Relaxed crystal structures

LiFeSiO4 (Pc), relaxed in r2SCAN+U:
{"group": "Pn", "cell": {"a": 6.269, "b": 5.394, "c": 5.007, "beta": 90.77}, "sites": [["Li", "2a", 0.5, 0.8448, 0.99], ["Fe", "2a", 0.2504, 0.3315, 0.9913], ["Si", "2a", 0.0026, 0.8332, -0.0034], ["O", "2a", 0.2141, 0.6702, 0.9219], ["O", "2a", 0.7845, 0.7192, 0.8619], ["O", "2a", 0.0298, 0.1155, 0.8847], ["O", "2a", 0.4759, 0.1705, 0.8202]]}

FeSiO4 (I-4), relaxed in r2SCAN+U:
{"group": "I-4", "cell": {"a": 5.353, "c": 6.034}, "sites": [["Fe", "2a", 0, 0, 0], ["Si", "2c", 0, 0.5, 0.25], ["O", "8g", 0.1354, 0.2813, 0.1056]]}

LiFe2AsO6 (Pmn21), relaxed in r2SCAN+U:
{"group": "Pmn2_1", "cell": {"a": 8.255, "b": 4.87, "c": 4.932}, "sites": [["Li", "2a", 0, 0.3011, 0.35], ["Fe", "4b", 0.2016, 0.7561, 0.452], ["As", "2a", 0, 0.7447, -0.0511], ["O", "2a", 0, 0.9366, 0.2598], ["O", "2a", 0, 0.5553, 0.6396], ["O", "4b", 0.1605, 0.9595, 0.7969], ["O", "4b", 0.1551, 0.5218, 0.1172]]}

LiFe2AsO6 (R3), relaxed in r2SCAN+U:
{"group": "R3", "cell": {"a": 4.981, "c": 13.466}, "sites": [["Li", "3a", 0, 0, 0.135], ["As", "3a", 0, 0, 0.3499], ["Fe", "3a", 0, 0, 0.648], ["Fe", "3a", 0, 0, 0.8574], ["O", "9b", 0.3023, 0.0135, 0.2603], ["O", "9b", 0.7137, 0.0472, 0.7499]]}

TiO2 (Fd-3m), no spin, relaxed in r2SCAN+U:
{"group": "Fd-3m", "origin": 2, "cell": {"a": 8.386}, "sites": [["Ti", "16d", 0.5, 0.5, 0.5], ["O", "32e", 0.2662, 0.2662, 0.2662]]}

Fe2AsO6 (Pmn21), relaxed in r2SCAN+U:
{"group": "Pmn2_1", "cell": {"a": 8.214, "b": 4.65, "c": 4.925}, "sites": [["Fe", "4b", 0.1919, 0.2499, 0], ["As", "2a", 0, 0.2463, 0.4956], ["O", "2a", 0, 0.0446, 0.1917], ["O", "2a", 0, 0.4415, 0.8092], ["O", "4b", 0.1604, 0.4683, 0.3383], ["O", "4b", 0.1611, 0.0272, 0.6615]]}
